Relaxed structures from a DFT study of an adlayer of CHC on Ru(0001)

They can include metastable forms and reference structures, such as a clean host or a free molecule. Learned potentials proposed many of the starting structures, and made any amorphous part.

A slab (C2HRu64), relaxed in rev-vdW-DF2 with the first 32 atoms held:
67
Lattice="10.8425 0 0 -5.4212 9.3898 0 0 0 25" pbc="T T F"
Ru 0 1.565 6
Ru 2.711 1.565 6
Ru 5.421 1.565 6
Ru 8.132 1.565 6
Ru -1.355 3.912 6
Ru 1.355 3.912 6
Ru 4.066 3.912 6
Ru 6.777 3.912 6
Ru -2.711 6.26 6
Ru 0 6.26 6
Ru 2.711 6.26 6
Ru 5.421 6.26 6
Ru -4.066 8.607 6
Ru -1.355 8.607 6
Ru 1.355 8.607 6
Ru 4.066 8.607 6
Ru 1.355 0.783 8.138
Ru 4.066 0.783 8.138
Ru 6.777 0.783 8.138
Ru 9.487 0.783 8.138
Ru 0 3.13 8.138
Ru 2.711 3.13 8.138
Ru 5.421 3.13 8.138
Ru 8.132 3.13 8.138
Ru -1.355 5.477 8.138
Ru 1.355 5.477 8.138
Ru 4.066 5.477 8.138
Ru 6.777 5.477 8.138
Ru -2.711 7.825 8.138
Ru 0 7.825 8.138
Ru 2.711 7.825 8.138
Ru 5.421 7.825 8.138
Ru 6.784 3.918 10.235
Ru 0.005 1.562 10.268
Ru 2.719 1.562 10.268
Ru 5.426 1.565 10.282
Ru 8.14 1.565 10.284
Ru -1.336 3.922 10.258
Ru 1.365 3.903 10.271
Ru 4.058 3.921 10.253
Ru 5.441 6.248 10.278
Ru -2.716 6.251 10.276
Ru 0.017 6.266 10.272
Ru 2.709 6.263 10.273
Ru -4.059 8.6 10.266
Ru -1.346 8.6 10.272
Ru 1.362 8.609 10.266
Ru 4.07 8.6 10.273
Ru 4.042 0.749 12.337
Ru 1.358 0.773 12.324
Ru 9.515 0.754 12.337
Ru -0.005 3.134 12.329
Ru 2.723 3.131 12.331
Ru -1.305 5.508 12.323
Ru 1.357 5.461 12.331
Ru 4.027 5.505 12.325
Ru -2.722 7.805 12.338
Ru 0.007 7.835 12.331
Ru 2.715 7.835 12.329
Ru 5.438 7.802 12.336
Ru 6.78 0.841 12.402
Ru 5.318 3.06 12.372
Ru 8.239 3.065 12.371
Ru 6.779 5.52 12.437
C 6.781 3.905 13.578
C 6.773 2.551 13.934
H 6.773 2.138 14.948

A slab (C2HRu64), relaxed in rev-vdW-DF2 with the first 32 atoms held:
67
Lattice="10.8425 0 0 -5.4212 9.3898 0 0 0 25" pbc="T T F"
Ru 0 1.565 6
Ru 2.711 1.565 6
Ru 5.421 1.565 6
Ru 8.132 1.565 6
Ru -1.355 3.912 6
Ru 1.355 3.912 6
Ru 4.066 3.912 6
Ru 6.777 3.912 6
Ru -2.711 6.26 6
Ru 0 6.26 6
Ru 2.711 6.26 6
Ru 5.421 6.26 6
Ru -4.066 8.607 6
Ru -1.355 8.607 6
Ru 1.355 8.607 6
Ru 4.066 8.607 6
Ru 1.355 0.783 8.138
Ru 4.066 0.783 8.138
Ru 6.777 0.783 8.138
Ru 9.487 0.783 8.138
Ru 0 3.13 8.138
Ru 2.711 3.13 8.138
Ru 5.421 3.13 8.138
Ru 8.132 3.13 8.138
Ru -1.355 5.477 8.138
Ru 1.355 5.477 8.138
Ru 4.066 5.477 8.138
Ru 6.777 5.477 8.138
Ru -2.711 7.825 8.138
Ru 0 7.825 8.138
Ru 2.711 7.825 8.138
Ru 5.421 7.825 8.138
Ru 5.427 1.546 10.24
Ru 0.008 1.564 10.265
Ru 2.723 1.565 10.273
Ru 8.134 1.565 10.274
Ru -1.353 3.913 10.27
Ru 1.367 3.912 10.272
Ru 4.071 3.9 10.27
Ru 6.786 3.899 10.268
Ru -2.693 6.265 10.253
Ru 0.008 6.253 10.272
Ru 2.707 6.264 10.252
Ru 5.428 6.256 10.254
Ru -4.065 8.598 10.278
Ru -1.351 8.609 10.272
Ru 1.365 8.608 10.273
Ru 4.08 8.599 10.281
Ru 1.354 0.788 12.328
Ru 4.074 0.793 12.329
Ru 6.777 0.794 12.328
Ru 9.492 0.79 12.327
Ru 0.001 3.136 12.328
Ru 2.672 3.109 12.342
Ru 8.173 3.113 12.34
Ru -1.365 5.481 12.323
Ru 1.373 5.484 12.322
Ru 0.002 7.826 12.33
Ru 2.7 7.849 12.329
Ru -2.689 7.852 12.328
Ru 5.426 3.115 12.414
Ru 4.034 5.518 12.391
Ru 6.817 5.52 12.391
Ru 5.424 7.828 12.372
C 5.422 4.548 13.74
C 5.434 5.878 14.033
H 5.434 6.441 14.968

A slab (C2HRu64), relaxed in rev-vdW-DF2 with the first 32 atoms held:
67
Lattice="10.8425 0 0 -5.4212 9.3898 0 0 0 25" pbc="T T F"
Ru 0 1.565 6
Ru 2.711 1.565 6
Ru 5.421 1.565 6
Ru 8.132 1.565 6
Ru -1.355 3.912 6
Ru 1.355 3.912 6
Ru 4.066 3.912 6
Ru 6.777 3.912 6
Ru -2.711 6.26 6
Ru 0 6.26 6
Ru 2.711 6.26 6
Ru 5.421 6.26 6
Ru -4.066 8.607 6
Ru -1.355 8.607 6
Ru 1.355 8.607 6
Ru 4.066 8.607 6
Ru 1.355 0.783 8.138
Ru 4.066 0.783 8.138
Ru 6.777 0.783 8.138
Ru 9.487 0.783 8.138
Ru 0 3.13 8.138
Ru 2.711 3.13 8.138
Ru 5.421 3.13 8.138
Ru 8.132 3.13 8.138
Ru -1.355 5.477 8.138
Ru 1.355 5.477 8.138
Ru 4.066 5.477 8.138
Ru 6.777 5.477 8.138
Ru -2.711 7.825 8.138
Ru 0 7.825 8.138
Ru 2.711 7.825 8.138
Ru 5.421 7.825 8.138
Ru 8.126 1.568 10.242
Ru 0.002 1.57 10.267
Ru 2.73 1.568 10.252
Ru 5.432 1.556 10.273
Ru -1.346 3.902 10.274
Ru 1.364 3.902 10.269
Ru 4.071 3.91 10.272
Ru 6.79 3.908 10.274
Ru 5.428 6.243 10.252
Ru -2.704 6.263 10.28
Ru 0.01 6.254 10.266
Ru 2.724 6.257 10.27
Ru -4.061 8.604 10.253
Ru -1.355 8.6 10.28
Ru 1.369 8.605 10.275
Ru 4.064 8.603 10.267
Ru 4.098 0.782 12.329
Ru 6.793 0.777 12.328
Ru 2.713 3.115 12.323
Ru 5.428 3.127 12.329
Ru 8.145 3.12 12.328
Ru 0.011 3.173 12.343
Ru 6.792 5.45 12.329
Ru -1.345 5.472 12.328
Ru 1.36 5.474 12.327
Ru 4.082 5.482 12.323
Ru 0.009 7.82 12.328
Ru 2.679 7.794 12.343
Ru 1.414 0.788 12.386
Ru 9.478 0.787 12.413
Ru -2.705 7.822 12.368
Ru 5.447 7.773 12.387
C 10.723 0.068 13.738
C -4.389 8.794 14.033
H -3.91 8.518 14.973

A slab (C6H3Ru64), relaxed in rev-vdW-DF2 with the first 32 atoms held:
73
Lattice="10.8425 0 0 -5.4212 9.3898 0 0 0 25" pbc="T T F"
Ru 0 1.565 6
Ru 2.711 1.565 6
Ru 5.421 1.565 6
Ru 8.132 1.565 6
Ru -1.355 3.912 6
Ru 1.355 3.912 6
Ru 4.066 3.912 6
Ru 6.777 3.912 6
Ru -2.711 6.26 6
Ru 0 6.26 6
Ru 2.711 6.26 6
Ru 5.421 6.26 6
Ru -4.066 8.607 6
Ru -1.355 8.607 6
Ru 1.355 8.607 6
Ru 4.066 8.607 6
Ru 1.355 0.783 8.138
Ru 4.066 0.783 8.138
Ru 6.777 0.783 8.138
Ru 9.487 0.783 8.138
Ru 0 3.13 8.138
Ru 2.711 3.13 8.138
Ru 5.421 3.13 8.138
Ru 8.132 3.13 8.138
Ru -1.355 5.477 8.138
Ru 1.355 5.477 8.138
Ru 4.066 5.477 8.138
Ru 6.777 5.477 8.138
Ru -2.711 7.825 8.138
Ru 0 7.825 8.138
Ru 2.711 7.825 8.138
Ru 5.421 7.825 8.138
Ru 2.704 1.553 10.248
Ru 1.354 3.91 10.235
Ru 5.428 6.253 10.235
Ru -4.05 8.603 10.248
Ru -1.356 8.616 10.245
Ru 1.365 8.607 10.233
Ru 5.437 1.55 10.271
Ru 0.008 1.577 10.272
Ru 8.133 1.56 10.272
Ru -1.347 3.908 10.273
Ru 4.062 3.903 10.281
Ru 6.781 3.911 10.272
Ru -2.721 6.258 10.267
Ru 0.002 6.264 10.281
Ru 4.078 8.605 10.285
Ru 2.714 6.257 10.351
Ru 1.352 0.724 12.313
Ru 4.024 0.808 12.311
Ru 9.526 0.849 12.333
Ru 5.461 3.062 12.331
Ru 8.135 3.124 12.34
Ru -1.427 5.475 12.329
Ru -2.657 7.854 12.315
Ru 6.784 0.84 12.412
Ru -0.043 3.103 12.41
Ru 2.806 3.071 12.358
Ru 6.829 5.445 12.405
Ru -0.099 7.771 12.359
Ru 5.431 7.933 12.358
Ru 3.971 5.383 12.488
Ru 1.327 5.609 12.5
Ru 2.846 7.784 12.495
C 1.306 3.823 13.612
C 5.529 6.247 13.606
C 1.317 8.691 13.603
C 2.494 4.449 13.982
C 4.4 6.969 13.981
C 1.246 7.349 13.978
H 2.842 4.651 14.999
H 1.242 6.958 15
H 4.053 7.169 14.999

A slab (C6H3Ru64), relaxed in rev-vdW-DF2 with the first 32 atoms held:
73
Lattice="10.8425 0 0 -5.4212 9.3898 0 0 0 25" pbc="T T F"
Ru 0 1.565 6
Ru 2.711 1.565 6
Ru 5.421 1.565 6
Ru 8.132 1.565 6
Ru -1.355 3.912 6
Ru 1.355 3.912 6
Ru 4.066 3.912 6
Ru 6.777 3.912 6
Ru -2.711 6.26 6
Ru 0 6.26 6
Ru 2.711 6.26 6
Ru 5.421 6.26 6
Ru -4.066 8.607 6
Ru -1.355 8.607 6
Ru 1.355 8.607 6
Ru 4.066 8.607 6
Ru 1.355 0.783 8.138
Ru 4.066 0.783 8.138
Ru 6.777 0.783 8.138
Ru 9.487 0.783 8.138
Ru 0 3.13 8.138
Ru 2.711 3.13 8.138
Ru 5.421 3.13 8.138
Ru 8.132 3.13 8.138
Ru -1.355 5.477 8.138
Ru 1.355 5.477 8.138
Ru 4.066 5.477 8.138
Ru 6.777 5.477 8.138
Ru -2.711 7.825 8.138
Ru 0 7.825 8.138
Ru 2.711 7.825 8.138
Ru 5.421 7.825 8.138
Ru 2.725 1.555 10.247
Ru -1.348 3.89 10.244
Ru 0.015 6.247 10.245
Ru 5.425 6.271 10.246
Ru 0.01 1.547 10.279
Ru 5.418 1.566 10.272
Ru 8.135 1.565 10.278
Ru 1.364 3.92 10.287
Ru 4.077 3.925 10.264
Ru 6.795 3.911 10.281
Ru -2.69 6.258 10.271
Ru 2.691 6.267 10.262
Ru -4.064 8.587 10.259
Ru -1.337 8.623 10.297
Ru 1.364 8.622 10.258
Ru 4.09 8.601 10.278
Ru 6.753 0.791 12.327
Ru 9.46 0.75 12.339
Ru 8.178 3.113 12.327
Ru 2.712 7.872 12.31
Ru 1.257 0.717 12.372
Ru 4.092 0.81 12.426
Ru 0.029 3.049 12.383
Ru 2.676 3.214 12.371
Ru 5.455 3.186 12.366
Ru -1.434 5.414 12.357
Ru 3.977 5.428 12.361
Ru 6.826 5.404 12.369
Ru 1.372 5.496 12.425
Ru -2.628 7.773 12.374
Ru 5.431 7.853 12.419
Ru 0.001 7.956 12.377
C 2.704 1.555 13.619
C 0.001 6.278 13.604
C 5.403 6.289 13.626
C 1.524 2.221 13.95
C -1.181 6.938 13.938
C 5.408 4.942 13.961
H 1.138 2.45 14.948
H -1.56 7.151 14.943
H 5.395 4.48 14.952

A slab (C6H3Ru64), relaxed in rev-vdW-DF2 with the first 32 atoms held:
73
Lattice="10.8425 0 0 -5.4212 9.3898 0 0 0 25" pbc="T T F"
Ru 0 1.565 6
Ru 2.711 1.565 6
Ru 5.421 1.565 6
Ru 8.132 1.565 6
Ru -1.355 3.912 6
Ru 1.355 3.912 6
Ru 4.066 3.912 6
Ru 6.777 3.912 6
Ru -2.711 6.26 6
Ru 0 6.26 6
Ru 2.711 6.26 6
Ru 5.421 6.26 6
Ru -4.066 8.607 6
Ru -1.355 8.607 6
Ru 1.355 8.607 6
Ru 4.066 8.607 6
Ru 1.355 0.783 8.138
Ru 4.066 0.783 8.138
Ru 6.777 0.783 8.138
Ru 9.487 0.783 8.138
Ru 0 3.13 8.138
Ru 2.711 3.13 8.138
Ru 5.421 3.13 8.138
Ru 8.132 3.13 8.138
Ru -1.355 5.477 8.138
Ru 1.355 5.477 8.138
Ru 4.066 5.477 8.138
Ru 6.777 5.477 8.138
Ru -2.711 7.825 8.138
Ru 0 7.825 8.138
Ru 2.711 7.825 8.138
Ru 5.421 7.825 8.138
Ru -1.351 3.926 10.244
Ru 1.365 3.914 10.248
Ru 4.069 3.932 10.235
Ru 6.784 3.914 10.249
Ru -4.049 8.616 10.25
Ru 1.346 8.616 10.248
Ru 4.074 8.614 10.246
Ru -0.005 1.565 10.284
Ru 2.722 1.574 10.281
Ru 5.42 1.572 10.28
Ru 8.145 1.563 10.286
Ru -2.718 6.263 10.272
Ru 0.018 6.262 10.272
Ru 2.699 6.266 10.293
Ru 5.442 6.265 10.296
Ru -1.347 8.599 10.276
Ru 4.065 0.72 12.335
Ru -1.35 5.519 12.307
Ru -2.725 7.823 12.327
Ru 0.027 7.818 12.329
Ru 9.489 0.741 12.426
Ru 1.403 0.849 12.375
Ru 6.737 0.848 12.376
Ru -0.087 3.058 12.372
Ru 2.803 3.077 12.371
Ru 5.342 3.078 12.365
Ru 8.231 3.056 12.375
Ru 1.326 5.477 12.427
Ru 6.806 5.478 12.426
Ru 4.069 5.583 12.377
Ru 2.597 7.768 12.377
Ru 5.547 7.767 12.382
C 1.346 3.915 13.63
C 6.801 3.92 13.632
C 4.073 8.566 13.616
C 1.368 2.563 13.948
C 6.763 2.568 13.949
C 4.066 7.206 13.932
H 1.361 2.1 14.939
H 6.764 2.105 14.94
H 4.065 6.768 14.936

A slab (C6H3Ru64), relaxed in rev-vdW-DF2 with the first 32 atoms held:
73
Lattice="10.8425 0 0 -5.4212 9.3898 0 0 0 25" pbc="T T F"
Ru 0 1.565 6
Ru 2.711 1.565 6
Ru 5.421 1.565 6
Ru 8.132 1.565 6
Ru -1.355 3.912 6
Ru 1.355 3.912 6
Ru 4.066 3.912 6
Ru 6.777 3.912 6
Ru -2.711 6.26 6
Ru 0 6.26 6
Ru 2.711 6.26 6
Ru 5.421 6.26 6
Ru -4.066 8.607 6
Ru -1.355 8.607 6
Ru 1.355 8.607 6
Ru 4.066 8.607 6
Ru 1.355 0.783 8.138
Ru 4.066 0.783 8.138
Ru 6.777 0.783 8.138
Ru 9.487 0.783 8.138
Ru 0 3.13 8.138
Ru 2.711 3.13 8.138
Ru 5.421 3.13 8.138
Ru 8.132 3.13 8.138
Ru -1.355 5.477 8.138
Ru 1.355 5.477 8.138
Ru 4.066 5.477 8.138
Ru 6.777 5.477 8.138
Ru -2.711 7.825 8.138
Ru 0 7.825 8.138
Ru 2.711 7.825 8.138
Ru 5.421 7.825 8.138
Ru 0.01 1.562 10.239
Ru 5.434 1.557 10.239
Ru 6.799 3.917 10.249
Ru 0.009 6.262 10.242
Ru 4.07 8.593 10.245
Ru 8.134 1.548 10.289
Ru 2.71 1.556 10.296
Ru -1.327 3.912 10.319
Ru 1.362 3.916 10.266
Ru 4.082 3.909 10.281
Ru 5.433 6.241 10.269
Ru -2.726 6.266 10.263
Ru 2.722 6.266 10.258
Ru -4.07 8.618 10.27
Ru -1.351 8.587 10.256
Ru 1.35 8.611 10.269
Ru 4.051 5.52 12.331
Ru 6.796 5.461 12.327
Ru 5.415 7.772 12.312
Ru -2.758 7.867 12.318
Ru 2.736 7.878 12.317
Ru 3.964 0.702 12.373
Ru 6.753 0.746 12.427
Ru 9.381 0.73 12.371
Ru 1.35 0.758 12.416
Ru 2.827 3.116 12.404
Ru 8.179 3.109 12.38
Ru 5.437 3.248 12.363
Ru 1.479 5.413 12.363
Ru -1.473 5.463 12.384
Ru 0.003 7.819 12.395
Ru -0.008 3.278 12.496
C 0.013 1.475 13.64
C 5.397 1.57 13.595
C 0.012 6.279 13.588
C 4.233 2.269 13.932
C -1.159 2.147 13.961
C 0.053 4.937 13.968
H 9.286 2.405 14.946
H 3.871 2.47 14.947
H 0.069 4.57 14.999

A slab (C8H4Ru64), relaxed in rev-vdW-DF2 with the first 32 atoms held:
76
Lattice="10.8425 0 0 -5.4212 9.3898 0 0 0 25" pbc="T T F"
Ru 0 1.565 6
Ru 2.711 1.565 6
Ru 5.421 1.565 6
Ru 8.132 1.565 6
Ru -1.355 3.912 6
Ru 1.355 3.912 6
Ru 4.066 3.912 6
Ru 6.777 3.912 6
Ru -2.711 6.26 6
Ru 0 6.26 6
Ru 2.711 6.26 6
Ru 5.421 6.26 6
Ru -4.066 8.607 6
Ru -1.355 8.607 6
Ru 1.355 8.607 6
Ru 4.066 8.607 6
Ru 1.355 0.783 8.138
Ru 4.066 0.783 8.138
Ru 6.777 0.783 8.138
Ru 9.487 0.783 8.138
Ru 0 3.13 8.138
Ru 2.711 3.13 8.138
Ru 5.421 3.13 8.138
Ru 8.132 3.13 8.138
Ru -1.355 5.477 8.138
Ru 1.355 5.477 8.138
Ru 4.066 5.477 8.138
Ru 6.777 5.477 8.138
Ru -2.711 7.825 8.138
Ru 0 7.825 8.138
Ru 2.711 7.825 8.138
Ru 5.421 7.825 8.138
Ru 1.371 3.903 10.234
Ru 6.793 3.903 10.234
Ru -1.339 8.598 10.234
Ru 4.082 8.598 10.235
Ru 2.716 1.549 10.286
Ru 8.137 1.548 10.286
Ru 0.011 1.559 10.251
Ru 5.432 1.559 10.251
Ru -1.338 3.916 10.286
Ru 4.083 3.916 10.286
Ru 0.006 6.244 10.286
Ru 5.427 6.243 10.286
Ru -2.7 6.254 10.251
Ru 2.721 6.254 10.251
Ru -4.049 8.611 10.286
Ru 1.372 8.611 10.286
Ru 3.972 0.733 12.369
Ru 9.393 0.733 12.369
Ru 1.337 0.793 12.418
Ru 6.758 0.793 12.419
Ru 2.787 3.086 12.366
Ru 8.208 3.086 12.366
Ru -0.004 3.235 12.368
Ru 5.417 3.236 12.369
Ru 1.262 5.428 12.368
Ru 6.683 5.428 12.369
Ru -1.374 5.488 12.418
Ru 4.047 5.488 12.418
Ru 0.076 7.781 12.366
Ru 5.498 7.781 12.366
Ru -2.715 7.931 12.369
Ru 2.706 7.931 12.369
C 0.008 1.56 13.641
C 5.429 1.56 13.641
C -2.702 6.255 13.64
C 2.72 6.255 13.641
C -1.164 2.238 13.947
C 4.256 2.237 13.947
C -3.874 6.932 13.947
C 1.546 6.932 13.947
H 3.849 2.473 14.935
H 9.272 2.473 14.935
H 1.139 7.166 14.935
H 6.562 7.167 14.936

A slab (C8H4Ru64), relaxed in rev-vdW-DF2 with the first 32 atoms held:
76
Lattice="10.8425 0 0 -5.4212 9.3898 0 0 0 25" pbc="T T F"
Ru 0 1.565 6
Ru 2.711 1.565 6
Ru 5.421 1.565 6
Ru 8.132 1.565 6
Ru -1.355 3.912 6
Ru 1.355 3.912 6
Ru 4.066 3.912 6
Ru 6.777 3.912 6
Ru -2.711 6.26 6
Ru 0 6.26 6
Ru 2.711 6.26 6
Ru 5.421 6.26 6
Ru -4.066 8.607 6
Ru -1.355 8.607 6
Ru 1.355 8.607 6
Ru 4.066 8.607 6
Ru 1.355 0.783 8.138
Ru 4.066 0.783 8.138
Ru 6.777 0.783 8.138
Ru 9.487 0.783 8.138
Ru 0 3.13 8.138
Ru 2.711 3.13 8.138
Ru 5.421 3.13 8.138
Ru 8.132 3.13 8.138
Ru -1.355 5.477 8.138
Ru 1.355 5.477 8.138
Ru 4.066 5.477 8.138
Ru 6.777 5.477 8.138
Ru -2.711 7.825 8.138
Ru 0 7.825 8.138
Ru 2.711 7.825 8.138
Ru 5.421 7.825 8.138
Ru 6.785 3.919 10.249
Ru -1.342 8.599 10.249
Ru 2.713 1.541 10.258
Ru 0.002 1.56 10.283
Ru 5.427 1.571 10.267
Ru 8.135 1.58 10.267
Ru -1.331 3.911 10.268
Ru 1.353 3.899 10.251
Ru 4.051 3.913 10.266
Ru -2.722 6.242 10.269
Ru 5.424 6.242 10.263
Ru -0.003 6.276 10.264
Ru 2.697 6.269 10.287
Ru -4.066 8.582 10.305
Ru 1.357 8.608 10.277
Ru 4.069 8.598 10.254
Ru -1.349 5.479 12.304
Ru 1.343 0.69 12.434
Ru 4.024 0.829 12.365
Ru 6.786 0.861 12.354
Ru 9.533 0.859 12.376
Ru 0 3.142 12.413
Ru 2.787 3.1 12.361
Ru 5.376 3.067 12.358
Ru 8.235 3.076 12.368
Ru 3.993 5.435 12.361
Ru 6.764 5.506 12.413
Ru 1.36 5.598 12.379
Ru -2.75 7.77 12.387
Ru 0.069 7.805 12.412
Ru 5.474 7.753 12.39
Ru 2.681 7.852 12.414
C 1.341 3.923 13.631
C 6.805 3.945 13.623
C -1.255 8.547 13.65
C 4.021 8.586 13.649
C 6.784 2.599 13.959
C 2.516 4.595 13.951
C -2.407 9.213 14.008
C 5.183 9.262 13.985
H 2.913 4.828 14.943
H 2.611 0.042 14.999
H 0.152 0.085 14.984
H 6.783 2.137 14.951

A slab (C8H4Ru64), relaxed in rev-vdW-DF2 with the first 32 atoms held:
76
Lattice="10.8425 0 0 -5.4212 9.3898 0 0 0 25" pbc="T T F"
Ru 0 1.565 6
Ru 2.711 1.565 6
Ru 5.421 1.565 6
Ru 8.132 1.565 6
Ru -1.355 3.912 6
Ru 1.355 3.912 6
Ru 4.066 3.912 6
Ru 6.777 3.912 6
Ru -2.711 6.26 6
Ru 0 6.26 6
Ru 2.711 6.26 6
Ru 5.421 6.26 6
Ru -4.066 8.607 6
Ru -1.355 8.607 6
Ru 1.355 8.607 6
Ru 4.066 8.607 6
Ru 1.355 0.783 8.138
Ru 4.066 0.783 8.138
Ru 6.777 0.783 8.138
Ru 9.487 0.783 8.138
Ru 0 3.13 8.138
Ru 2.711 3.13 8.138
Ru 5.421 3.13 8.138
Ru 8.132 3.13 8.138
Ru -1.355 5.477 8.138
Ru 1.355 5.477 8.138
Ru 4.066 5.477 8.138
Ru 6.777 5.477 8.138
Ru -2.711 7.825 8.138
Ru 0 7.825 8.138
Ru 2.711 7.825 8.138
Ru 5.421 7.825 8.138
Ru -0.001 1.553 10.235
Ru 5.429 1.569 10.222
Ru 0.007 6.259 10.22
Ru 5.424 6.257 10.245
Ru -4.076 8.59 10.248
Ru 2.699 1.572 10.276
Ru 8.152 1.576 10.278
Ru -1.351 3.919 10.266
Ru 1.338 3.918 10.31
Ru 4.079 3.906 10.302
Ru 6.758 3.909 10.295
Ru -2.703 6.279 10.257
Ru 2.711 6.279 10.264
Ru -1.332 8.602 10.29
Ru 1.342 8.614 10.292
Ru 4.078 8.611 10.27
Ru 8.155 3.145 12.326
Ru -2.729 7.872 12.312
Ru 2.738 7.874 12.321
Ru 1.433 0.734 12.363
Ru 4.027 0.743 12.353
Ru 6.874 0.743 12.368
Ru 9.478 0.756 12.411
Ru 2.646 3.115 12.373
Ru -1.421 5.446 12.351
Ru 3.99 5.42 12.367
Ru 6.864 5.418 12.361
Ru 1.442 5.479 12.379
Ru 5.423 7.817 12.406
Ru 5.422 3.223 12.537
Ru 0.012 3.276 12.512
Ru 0.006 7.939 12.543
C 5.448 1.543 13.591
C 0.004 6.282 13.601
C 5.437 6.258 13.607
C -0.052 1.464 13.66
C 5.423 0.2 13.997
C 1.124 2.124 13.976
C -0.049 4.945 13.991
C 5.42 4.911 13.989
H 1.527 2.378 14.961
H 5.418 4.548 15.022
H -0.072 4.563 15.017
H -0.01 9.238 15.034

A slab (C8H4Ru64), relaxed in rev-vdW-DF2 with the first 32 atoms held:
76
Lattice="10.8425 0 0 -5.4212 9.3898 0 0 0 25" pbc="T T F"
Ru 0 1.565 6
Ru 2.711 1.565 6
Ru 5.421 1.565 6
Ru 8.132 1.565 6
Ru -1.355 3.912 6
Ru 1.355 3.912 6
Ru 4.066 3.912 6
Ru 6.777 3.912 6
Ru -2.711 6.26 6
Ru 0 6.26 6
Ru 2.711 6.26 6
Ru 5.421 6.26 6
Ru -4.066 8.607 6
Ru -1.355 8.607 6
Ru 1.355 8.607 6
Ru 4.066 8.607 6
Ru 1.355 0.783 8.138
Ru 4.066 0.783 8.138
Ru 6.777 0.783 8.138
Ru 9.487 0.783 8.138
Ru 0 3.13 8.138
Ru 2.711 3.13 8.138
Ru 5.421 3.13 8.138
Ru 8.132 3.13 8.138
Ru -1.355 5.477 8.138
Ru 1.355 5.477 8.138
Ru 4.066 5.477 8.138
Ru 6.777 5.477 8.138
Ru -2.711 7.825 8.138
Ru 0 7.825 8.138
Ru 2.711 7.825 8.138
Ru 5.421 7.825 8.138
Ru 2.72 1.562 10.238
Ru 5.415 1.564 10.241
Ru -1.348 3.898 10.226
Ru 0.011 6.256 10.243
Ru 5.426 6.266 10.239
Ru 0.006 1.551 10.271
Ru 8.15 1.58 10.259
Ru 1.356 3.923 10.281
Ru 4.09 3.918 10.287
Ru 6.778 3.907 10.288
Ru -2.685 6.26 10.274
Ru 2.701 6.262 10.261
Ru -4.056 8.588 10.267
Ru -1.326 8.637 10.344
Ru 1.351 8.617 10.264
Ru 4.087 8.603 10.265
Ru 9.463 0.745 12.323
Ru 8.213 3.144 12.32
Ru 2.725 7.849 12.304
Ru 1.239 0.712 12.357
Ru 6.864 0.753 12.351
Ru 0.022 3.052 12.388
Ru 2.657 3.218 12.363
Ru -1.421 5.433 12.351
Ru 3.984 5.429 12.37
Ru 6.841 5.418 12.361
Ru 1.38 5.504 12.407
Ru -2.664 7.77 12.372
Ru 5.424 7.844 12.411
Ru 4.008 0.803 12.526
Ru 5.466 3.235 12.523
Ru -0.008 7.969 12.496
C 2.549 1.598 13.61
C 5.585 1.627 13.646
C 5.422 6.279 13.612
C 0.047 6.188 13.656
C 1.385 2.285 13.95
C 5.509 0.286 14.022
C 5.415 4.933 13.991
C -1.144 6.827 13.967
H -1.556 7.081 14.948
H 1.018 2.504 14.959
H 5.411 4.554 15.017
H 0.079 9.267 15.036

A slab (C10H5Ru64), relaxed in rev-vdW-DF2 with the first 32 atoms held:
79
Lattice="10.8425 0 0 -5.4212 9.3898 0 0 0 25" pbc="T T F"
Ru 0 1.565 6
Ru 2.711 1.565 6
Ru 5.421 1.565 6
Ru 8.132 1.565 6
Ru -1.355 3.912 6
Ru 1.355 3.912 6
Ru 4.066 3.912 6
Ru 6.777 3.912 6
Ru -2.711 6.26 6
Ru 0 6.26 6
Ru 2.711 6.26 6
Ru 5.421 6.26 6
Ru -4.066 8.607 6
Ru -1.355 8.607 6
Ru 1.355 8.607 6
Ru 4.066 8.607 6
Ru 1.355 0.783 8.138
Ru 4.066 0.783 8.138
Ru 6.777 0.783 8.138
Ru 9.487 0.783 8.138
Ru 0 3.13 8.138
Ru 2.711 3.13 8.138
Ru 5.421 3.13 8.138
Ru 8.132 3.13 8.138
Ru -1.355 5.477 8.138
Ru 1.355 5.477 8.138
Ru 4.066 5.477 8.138
Ru 6.777 5.477 8.138
Ru -2.711 7.825 8.138
Ru 0 7.825 8.138
Ru 2.711 7.825 8.138
Ru 5.421 7.825 8.138
Ru 2.722 1.56 10.245
Ru 5.415 1.565 10.238
Ru 8.144 1.588 10.247
Ru -1.35 3.896 10.225
Ru 0.012 6.26 10.248
Ru 5.427 6.266 10.224
Ru 1.345 8.62 10.233
Ru -0.001 1.559 10.27
Ru 1.355 3.924 10.278
Ru 4.095 3.916 10.279
Ru 6.784 3.905 10.284
Ru -2.684 6.27 10.278
Ru 2.717 6.253 10.256
Ru -4.076 8.578 10.299
Ru -1.337 8.636 10.329
Ru 4.089 8.602 10.252
Ru 1.295 0.751 12.348
Ru 6.793 0.779 12.342
Ru 8.22 3.146 12.316
Ru 2.672 3.222 12.35
Ru 6.867 5.428 12.345
Ru 2.672 7.828 12.327
Ru 9.49 0.795 12.383
Ru 0.038 3.082 12.393
Ru -1.403 5.431 12.356
Ru 3.999 5.434 12.363
Ru 1.386 5.503 12.396
Ru -2.648 7.777 12.381
Ru -0.002 7.924 12.432
Ru 5.471 3.255 12.537
Ru 4.062 0.796 12.552
Ru 5.449 7.861 12.582
C 2.6 1.609 13.618
C 5.49 6.162 13.592
C 5.594 1.713 13.721
C 0.064 6.188 13.665
C 3.705 8.576 13.77
C 1.469 2.346 13.95
C 5.404 4.836 14.014
C -1.121 6.833 13.97
C 5.55 0.4 14.09
C 4.831 9.204 14.163
H -1.535 7.099 14.948
H 1.081 2.572 14.951
H 0.173 9.275 15.049
H 10.705 0.132 15.098
H 5.38 4.49 15.052
